Relaxed crystal structures

TaSn2 (Fddd), relaxed in LDA:
{"group": "Fddd", "origin": 2, "cell": {"a": 5.581, "b": 9.682, "c": 18.956}, "sites": [["Ta", "16g", 0.125, 0.125, 0.2521], ["Sn", "16f", 0.125, 0.294, 0.125], ["Sn", "16g", 0.125, 0.125, 0.5437]]}
